Relaxed crystal structures

PrZr2Ir2 (I4/mmm), relaxed in r2SCAN:
{"group": "I4/mmm", "cell": {"a": 4.554, "c": 10.908}, "sites": [["Pr", "2a", 0, 0, 0], ["Zr", "4d", 0, 0.5, 0.25], ["Ir", "4e", 0, 0, 0.3816]]}

Zr3Ir (P4/mmm), relaxed in r2SCAN:
{"group": "P4/mmm", "cell": {"a": 3.33, "c": 7.329}, "sites": [["Ir", "1a", 0, 0, 0], ["Zr", "2h", 0.5, 0.5, 0.2181], ["Zr", "1b", 0, 0, 0.5]]}

Pr2ZrIr (P4/nmm), relaxed in r2SCAN:
{"group": "P4/nmm", "origin": 1, "cell": {"a": 4.609, "c": 10.632}, "sites": [["Zr", "2a", 0, 0, 0], ["Ir", "2c", 0, 0.5, 0.1316], ["Pr", "2c", 0, 0.5, 0.4028], ["Pr", "2c", 0, 0.5, 0.761]]}
